Relaxed structures: amorphous Ga39Ta33Hf28 oxide

A learned potential made each cell by melting and quenching, and DFT then relaxed it at 0 K.

A cell of the glass, with its volume free (Ga13Hf9O65Ta11), relaxed in r2SCAN+rVV10:
98
Lattice="10.9432 0 0 0 10.9432 0 0 0 10.9432" pbc="T T T"
Ta 2.008 5.532 0.255
Ta 7.277 0.204 0.441
O 6.352 6.826 0.379
O 3.716 6.117 0.471
O 5.467 10.773 0.656
O 8.718 5.917 0.768
O 6.464 4.158 1.14
O 0.867 6.685 1.102
Ga 10.519 7.924 1.329
O 7.707 9.499 1.322
O 1.907 4.041 1.372
Ga 10.503 0.121 1.489
Hf 2.837 2.258 1.541
O 0.665 9.542 1.609
O 0.503 1.715 1.822
Ta 7.209 5.731 1.808
O 7.176 1.111 2.189
O 3.108 0.173 2.399
O 4.68 2.276 2.42
Hf 5.095 0.242 2.598
O 9.494 7.629 2.808
Ga 1.696 10.142 3.046
O 9.541 10.495 2.988
O 6.791 7.28 3.131
Hf 8.118 9.026 3.206
O 10.725 4.401 3.364
O 5.564 5.015 3.431
O 8.156 5.079 3.374
Ta 0.376 2.618 3.513
O 2.289 2.808 3.627
O 6.008 9.668 3.658
Ga 7.837 1.668 3.837
Ga 5.312 3.178 3.921
O 9.627 1.903 4.048
O 0.853 0.517 4.156
O 1.972 9.054 4.505
O 5.192 0.951 4.605
O 6.947 2.948 4.646
Ta 9.617 5.432 4.572
Ta 6.261 6.19 4.684
O 7.851 10.918 4.822
Hf 10.023 10.925 5.086
O 4.632 6.923 5.153
O 9.576 8.889 5.236
O 8.167 6.669 5.29
O 4.288 3.602 5.399
O 0.003 6.535 5.356
Ga 2.518 3.115 5.541
Ga 0.564 8.264 5.537
Ta 6.004 10.48 5.503
O 0.626 3.003 5.585
O 9.214 4.196 5.931
O 4.185 9.677 5.875
O 2.72 1.324 6.046
Ta 2.365 10.522 6.215
Ga 3.784 7.884 6.377
O 6.821 8.778 6.395
O 0.502 10.093 6.395
O 6.334 5.234 6.465
O 9.702 1.16 6.629
Ga 8.593 7.97 6.629
O 2.592 4.626 6.944
O 1.957 7.998 6.874
Ta 10.477 2.769 7.218
O 6.445 0.343 7.25
Hf 4.667 4.213 7.316
Hf 7.97 4.65 7.649
O 10.59 4.58 8.009
O 8.58 6.616 7.975
O 8.924 9.278 8.027
O 2.753 10.319 8.035
O 6.316 3.257 8.088
Ga 1.328 5.268 8.124
O 3.909 2.494 8.191
O 8.746 2.777 8.228
O 4.089 7.758 8.153
Ga 7.027 9.572 8.169
O 0.95 2.091 8.272
Ga 7.249 1.608 8.499
Ta 2.231 8.623 8.934
O 4.796 5.263 9.086
O 1.681 6.657 9.311
O 6.539 8.167 9.291
Ta 2.513 2.409 9.407
O 0.646 9.421 9.417
O 7.495 10.818 9.463
O 7.447 5 9.566
Ga 9.804 9.723 9.621
O 1.805 4.185 9.683
Hf 8.05 6.911 10.006
Hf 4.799 7.177 9.977
Hf 5.823 3.74 10.292
O 6.849 2.016 10.363
O 3.361 8.593 10.401
O 9.551 8.166 10.663
O 2.223 1.218 10.795
O 3.941 3.044 10.832
O 9.477 0.153 10.926

A cell of the glass, with its volume free (Ga13Hf10O67Ta11), relaxed in r2SCAN+rVV10:
101
Lattice="10.7862 0 0 0 10.7862 0 0 0 10.7862" pbc="T T T"
Ga 10.583 2.79 0.495
O 0.17 7.582 0.518
O 4.861 4.807 0.628
O 5.559 7.489 0.686
Ga 8.416 10.61 0.711
Ga 8.474 4.655 0.838
O 8.108 8.721 0.77
Ga 5.411 0.945 1.007
O 8.98 1.747 0.984
O 7.724 6.254 1.326
O 2.129 9.103 1.299
O 3.022 3.599 1.8
O 6.29 2.263 1.883
Ta 4.959 6.222 1.927
Ga 9.154 7.579 1.97
O 3.171 6.506 2.128
O 4.788 10.267 2.205
O 0.402 3.213 2.269
Hf 1.277 7.358 2.272
O 2.18 0.97 2.39
O 10.362 6.135 2.437
O 8.584 3.89 2.463
O 7.59 10.748 2.53
O 10.541 8.758 2.725
Ta 2.94 10.149 2.762
Ta 8.489 1.933 2.87
O 9.92 0.544 3.018
Ta 2.098 2.833 3.328
O 5.658 4.844 3.333
Ga 5.529 2.95 3.419
O 5.671 7.398 3.516
O 8.246 8.238 3.492
Hf 6.458 9.343 3.513
O 2.229 8.432 3.693
Hf 10.218 4.649 3.798
O 3.856 2.606 4.014
Ta 9.556 9.796 4.095
O 7.049 2.157 4.245
O 1.58 4.546 4.158
O 9.502 2.799 4.269
O 3.025 10.462 4.666
O 1.196 1.869 4.78
Hf 6.534 5.962 4.841
O 5.632 10.527 4.827
O 8.412 5.387 4.895
O 0.078 6.288 5.093
O 0.058 9.366 5.313
O 7.798 9.657 5.27
O 9.262 0.653 5.388
Ga 1.816 8.931 5.46
Hf 7.198 0.93 5.904
Ta 10.494 2.098 5.868
O 10.64 4.047 6.034
O 5.342 1.875 6.09
Ta 1.531 5.487 6.18
O 5.485 4.985 6.314
Hf 4.211 10.783 6.311
Ga 9.484 5.843 6.439
O 2.306 7.279 6.359
O 6.653 7.298 6.387
O 2.844 4.201 6.527
O 4.574 8.907 6.942
O 8.4 2.288 6.957
O 2.29 9.836 7.044
O 9.327 7.516 7.099
Hf 4.467 3.225 7.21
Hf 7.965 8.813 7.165
O 0.556 1.483 7.404
O 6.343 10.727 7.48
Ga 5.538 6.425 7.581
O 3.62 1.389 7.831
O 0.666 5.656 7.85
O 8.77 4.875 7.882
O 9.074 10.253 7.965
Ta 3.095 8.408 8.146
O 6.281 3.212 8.317
O 3.956 6.766 8.39
Ta 8.222 3.297 8.556
Hf 10.44 0.502 8.856
O 6.901 8.584 8.982
O 4.002 3.891 9.164
O 6.371 5.983 9.211
O 1.466 7.986 9.202
Ga 5.893 10.142 9.154
O 9.596 2.227 9.413
O 4.065 9.772 9.384
Ga 3.104 0.706 9.469
O 1.492 10.68 9.606
Hf 0.204 6.206 9.738
O 8.982 6.771 9.805
Ga 5.748 4.316 9.858
O 1.45 2.573 10.392
O 7.451 3.76 10.398
Ta 7.315 7.319 10.4
O 6.672 0.179 10.623
O 1.856 5.332 10.598
Ta 2.851 3.777 10.749
O 10.084 4.538 10.708
Ga 0.879 9.229 10.654
O 10.08 10.327 10.681
O 4.019 1.62 10.782

A cell of the glass, with its volume free (Ga13Hf9O65Ta11), relaxed in r2SCAN+rVV10:
98
Lattice="10.9736 0 0 0 10.9736 0 0 0 10.9736" pbc="T T T"
Hf 6.29 9.575 0.097
O 4.574 2.654 0.23
O 7.09 3.72 0.249
Ta 8.398 5.082 0.292
O 1.305 5.211 0.505
O 8.52 1.142 0.593
O 2.265 7.948 0.717
O 5.076 7.947 0.945
Ta 0.745 6.873 0.991
Hf 9.355 10.188 1.116
O 0.453 2.389 1.231
O 7.129 6.087 1.423
Ga 9.576 2.34 1.524
O 4.002 5.188 1.469
O 9.805 5.985 1.493
Ta 3.467 9.236 1.513
O 2.221 10.625 1.61
O 7.518 9.356 1.787
Ta 4.152 3.285 1.94
O 2.721 2.101 1.993
Ta 5.409 6.361 2.024
O 5.129 10.276 2.146
O 10.214 8.875 2.331
O 10.179 0.691 2.453
Ta 1.179 0.979 2.505
O 8.931 3.813 2.51
O 5.401 2.205 2.94
O 0.686 6.77 2.937
O 5.694 4.623 3.234
O 3.158 8.474 3.168
Ta 10.17 5.568 3.391
Ga 7.472 4.207 3.547
Ga 5.458 0.479 3.628
O 5.723 7.351 3.555
Hf 6.825 9.029 3.669
O 3.275 3.749 3.825
O 1.054 10.374 3.894
O 7.289 0.057 4.047
O 0.301 4.223 3.97
O 1.311 1.857 4.212
O 8.368 5.696 4.206
Hf 10.56 8.904 4.28
O 8.424 8.499 4.72
O 5.043 9.761 4.725
O 7.114 3.188 4.995
Hf 5.056 3.296 4.96
O 10.297 6.827 4.985
Hf 3.193 8.685 5.125
O 4.829 1.349 5.242
Ta 1.856 3.733 5.185
O 3.489 6.782 5.451
O 10.038 10.478 5.492
Ga 8.235 0.072 5.706
Hf 1.028 0.43 5.744
O 1.18 8.423 5.682
O 2.832 10.591 5.994
O 3.567 3.974 6.185
O 1.277 5.166 6.222
Hf 8.492 6.706 6.184
O 8.741 1.701 6.368
Ga 0.637 6.814 6.434
O 6.452 7.032 6.361
Ga 4.786 10.873 6.408
O 1.514 2.368 6.49
O 6.735 10.421 6.727
Ga 4.673 6.66 6.795
O 8.508 4.822 6.873
Ta 7.73 3.137 7.005
O 5.801 3.41 7
O 4.45 8.616 7.086
Ga 6.446 8.725 7.467
O 10.189 6.88 7.599
O 8.176 8.176 7.667
O 0.751 0.499 7.818
Ga 4.271 4.041 7.933
O 4.43 0.054 8.23
O 4.447 5.763 8.339
Ga 1.714 2.116 8.382
O 10.433 9.381 8.509
O 3.559 2.569 8.666
O 7.691 2.579 8.78
Ga 4.042 9.247 8.867
O 2.232 8.964 8.995
O 0.844 3.487 9.085
Ta 9.375 7.956 9.172
O 5.84 8.707 9.261
Ta 0.937 10.259 9.325
O 8.445 6.236 9.82
O 2.128 0.814 9.887
Hf 4.154 1.095 9.977
O 8.342 9.192 10.381
O 6.163 0.563 10.463
Ga 7.316 2.032 10.474
O 10.737 7.54 10.493
O 4.137 10.035 10.696
Ga 0.589 3.647 10.811
O 9.693 3.72 10.942
O 10.962 10.394 10.946

A cell of the glass, with its volume free (Ga13Hf9O65Ta11), relaxed in r2SCAN+rVV10:
98
Lattice="10.7812 0 0 0 10.7812 0 0 0 10.7812" pbc="T T T"
O 9.691 6.142 0.077
Ga 0.675 6.798 0.118
Ga 5.907 2.459 0.184
O 4.294 5.105 0.336
Ta 8.399 7.731 0.3
Ta 8.789 4.378 0.477
O 7.36 6.011 0.503
O 8.776 9.93 0.542
O 4.185 9.967 0.576
Ga 10.763 1.98 0.746
O 1.794 2.272 0.737
Ga 2.78 3.91 0.739
O 6.535 8.308 0.724
Ga 6.104 10.169 0.819
O 7.301 3.372 0.907
O 1.505 5.403 1.06
Hf 5.372 6.539 1.103
O 4.526 2.637 1.405
O 1.367 7.842 1.638
Hf 10.75 9.541 1.641
O 1.898 10.297 1.733
O 10.216 0.807 2.059
O 9.652 4.055 2.147
O 9.226 8.044 2.091
Ga 3.292 9.115 2.189
O 3.797 7.282 2.384
O 6.777 10.405 2.454
O 2.946 4.497 2.657
Ga 4.688 3.82 2.81
O 5.726 5.369 2.818
Ta 2.055 6.321 2.799
O 4.351 10.225 3.28
O 8.339 2.016 3.664
O 0.342 6.762 3.721
O 10.725 9.71 3.668
O 8.524 5.662 3.841
Ga 9.087 7.411 3.823
Ta 9.687 0.692 3.94
Ta 9.067 3.768 4.068
O 10.705 2.376 4.225
O 7.071 7.852 4.188
O 2.436 8.651 4.191
Hf 6.278 9.847 4.229
O 4.54 3.314 4.617
O 7.095 3.823 4.635
O 8.313 10.306 4.624
Hf 6.601 5.946 4.659
O 2.603 6.082 4.677
Ga 0.672 8.293 4.828
Ga 3.271 10.283 4.765
O 6.013 0.983 4.878
O 1.561 3.875 5.112
O 2.098 0.708 5.381
O 4.806 6.083 5.491
O 9.634 8.139 5.497
O 4.606 9.228 5.639
Ta 6.1 2.563 5.743
Ta 3.27 4.508 5.711
O 9.575 4.083 5.83
O 10.249 0.554 5.858
Ta 1.037 2.201 5.924
Hf 3.513 7.577 6.01
O 1.554 8.121 6.466
Hf 9.073 9.807 6.501
O 7.228 5.646 6.595
O 2.775 2.768 6.81
O 7.093 9.966 6.783
O 5.099 3.878 6.954
O 7.529 2.704 7.082
O 2.997 5.505 7.254
O 5.299 1.323 7.358
O 0.091 2.507 7.549
Ga 9.268 3.406 7.554
O 3.595 7.844 8.02
O 10.528 9.35 8.017
Ta 6.627 4.733 8.098
Ta 6.501 0.21 8.287
Ga 1.404 8.407 8.276
Hf 3.941 2.738 8.449
O 8.537 0.339 8.455
O 5.53 5.985 8.835
O 8.385 4.452 8.917
O 5.604 9.571 8.937
O 5.741 3.285 9.307
Hf 3.473 5.996 9.255
O 1.523 6.823 9.272
O 8.351 8.451 9.325
O 2.284 9.704 9.355
O 2.825 4.005 9.527
Ga 4.015 8.959 9.533
Ta 9.609 10.043 9.611
O 3.793 1.265 9.662
O 0.279 0.331 10.446
O 6.497 0.768 10.351
O 9.856 3.053 10.417
O 4.042 7.464 10.568
O 10.547 8.478 10.601
Hf 2.445 0.405 10.779

A cell of the glass, with its volume free (Ga13Hf10O67Ta11), relaxed in r2SCAN+rVV10:
101
Lattice="10.9241 0 0 0 10.9241 0 0 0 10.9241" pbc="T T T"
Ga 4.779 2.742 0.226
O 1.724 3.817 0.305
Hf 0.187 7.146 0.297
O 9.969 5.143 0.418
Hf 3.067 5.455 0.581
O 6.717 10.007 0.552
O 3.331 1.725 0.737
Ta 3.11 8.85 0.663
Ta 10.048 0.489 0.906
O 1.253 8.666 0.918
O 10.109 2.689 1.053
Ta 8.157 6.047 1.061
O 6.796 7.29 1.242
O 3.753 7.173 1.291
Hf 6.861 1.045 1.419
O 9.442 7.404 1.394
O 1.279 5.919 1.48
Ta 0.427 4.034 1.613
O 5.594 2.717 1.927
O 3.548 9.934 2.028
O 8.468 10.793 2.247
Hf 7.116 9.005 2.328
O 8.066 4.872 2.445
Ga 3.138 2.344 2.511
O 3.422 4.352 2.459
O 10.736 0.616 2.639
O 5.983 10.803 2.745
O 1.465 3.05 2.927
O 7.744 2.097 3.006
O 0.124 5.126 3.332
O 5.658 5.589 3.409
O 5.47 8.492 3.352
Hf 6.538 3.85 3.531
O 3.626 1.09 3.726
O 2.539 6.747 3.777
O 8.366 8.522 3.822
Ta 4.472 10.328 3.849
Ta 9.176 1.122 3.902
Ta 2.139 4.972 3.927
O 10.054 2.772 4.028
Hf 4.597 6.952 4.298
Ta 9.921 4.552 4.882
O 3.518 8.914 4.867
O 8.006 4.196 4.964
O 9.8 10.424 5.051
O 3.667 5.089 5.175
O 9.494 6.42 5.154
O 5.676 10.609 5.242
O 5.808 3.184 5.335
Ta 9.485 8.32 5.295
O 1.05 4.329 5.439
O 0.419 8.265 5.497
O 8.416 1.522 5.627
O 5.823 6.989 5.943
Ga 2.053 8.861 5.95
O 2.958 2.545 6.285
O 1.625 10.609 6.291
Ga 10.747 0.183 6.505
Hf 4.314 3.864 6.604
Hf 7.58 3.016 6.652
O 9.808 4.019 6.716
O 0.402 1.82 6.996
O 8.5 8.389 6.957
Ga 5.691 10.731 7
Ga 2.474 1.048 7.211
Hf 1.033 3.652 7.431
O 0.626 5.885 7.428
O 6.477 1.345 7.496
Ta 6.78 7.261 7.528
O 2.736 8.086 7.565
O 8.069 5.817 7.739
O 3.945 10.872 7.661
O 5.942 3.88 7.868
O 2.906 4.755 7.863
O 5.792 9.065 7.899
O 10.338 10.111 7.994
Ga 9.878 5.733 8.125
Ga 2.178 6.429 8.236
O 8.324 2.699 8.62
Ga 3.707 9.311 8.62
O 5.512 6.48 8.676
O 2.322 2.089 8.775
O 7.738 10.371 9.035
O 10.627 4.118 9.068
Ta 9.245 9.116 9.089
Ga 7.299 1.233 9.168
O 10.191 7.329 9.336
Ga 6.056 4.898 9.373
O 7.647 7.881 9.431
Ga 6.362 9.132 9.918
O 2.664 10.158 10.025
O 2.092 6.638 10.071
O 4.577 8.657 10.153
Ga 2.265 1.053 10.256
Hf 9.216 3.437 10.261
O 5.97 1.568 10.445
O 7.577 4.762 10.483
O 4.644 4.455 10.552
O 0.555 0.859 10.774
O 9.761 9.708 10.809
O 8.474 1.399 10.906

A cell of the glass, with its volume free (Ga13Hf9O65Ta11), relaxed in r2SCAN+rVV10:
98
Lattice="10.7439 0 0 0 10.7439 0 0 0 10.7439" pbc="T T T"
O 5.62 3.196 0.033
O 5.219 0.744 0.131
Ta 4.042 9.706 0.075
Ta 6.99 1.694 0.437
O 4.384 5.705 0.464
Ta 9.539 10.218 0.467
Hf 6.361 4.982 0.685
O 3.098 7.988 0.665
O 8.287 6.107 0.823
O 10.486 3.638 1.065
O 2.781 3.15 1.156
O 5.625 8.436 1.173
O 8.349 8.891 1.316
Ga 1.338 4.532 1.445
O 8.663 1.168 1.468
O 7.544 3.489 1.71
Ga 4.328 7.101 1.721
O 3.786 10.176 1.859
O 10.722 10.278 1.872
Ga 9.484 6.024 2.23
Ta 9.476 2.706 2.33
O 6.12 1.515 2.383
O 6.183 6.286 2.35
O 0.538 6.013 2.496
Ta 7.084 8.191 2.459
Ga 4.952 0.183 3.028
Ga 3.351 3.071 2.977
O 0.14 1.777 3.108
O 4.938 3.982 3.285
O 1.961 4.2 3.29
O 9.603 4.419 3.443
O 8.692 7.237 3.405
O 6.586 9.748 3.376
O 3.862 7.018 3.526
O 3.656 1.458 3.658
Ga 6.48 2.822 3.715
O 1.315 8.992 3.757
Ta 0.39 10.632 3.815
O 8.372 2.344 4.099
Hf 5.404 5.746 4.273
Ta 0.647 5.074 4.47
Ga 2.533 7.931 4.533
O 6.549 7.537 4.586
O 4.382 10.033 4.637
O 7.02 4.573 4.673
O 9.493 10.55 4.665
O 1.51 6.5 5.11
O 1.465 0.543 5.179
Ga 8.655 3.956 5.261
Ga 5.903 9.198 5.254
Ga 3.247 0.716 5.373
O 6.223 1.851 5.428
Hf 8.508 7.12 5.508
O 9.693 5.518 5.592
Hf 8.247 0.963 5.763
O 1.026 3.774 5.781
O 3.356 2.545 6.13
O 4.7 5.822 6.083
O 3.051 8.368 6.24
O 7.251 10.046 6.175
O 9.714 8.196 6.544
O 8.826 2.775 6.679
O 7.391 6.335 6.946
O 3.947 0.135 7.129
O 5.716 8.527 7.076
Hf 5.146 2.204 7.185
Ta 1.964 3.217 7.402
O 8.84 0.445 7.695
Ta 5.743 5.848 7.672
Ta 3.966 9.027 7.671
O 5.779 4.006 7.751
O 1.099 1.608 7.909
O 0.755 9.709 7.956
O 6.276 1.106 8.268
O 2.36 4.847 8.259
Ta 10.417 8.255 8.33
Hf 7.087 10.015 8.328
O 0.072 3.699 8.433
O 4.354 6.922 8.509
O 1.221 7.102 8.508
Hf 9.517 2.151 8.605
O 3.564 2.582 8.634
O 9.71 6.326 8.945
O 8.301 8.441 8.893
Ga 0.52 5.337 9.027
Ga 1.269 0.24 9.133
O 2.881 8.904 9.282
O 5.317 9.468 9.342
O 6.646 5.857 9.597
Hf 2.849 6.762 9.786
Ga 8.213 6.822 9.816
O 8.117 2.652 9.91
O 10.43 0.837 10.016
O 10.436 8.891 10.216
O 7.722 0.038 10.296
O 2.729 0.442 10.281
Hf 3.847 2.207 10.51
O 1.463 5.532 10.658
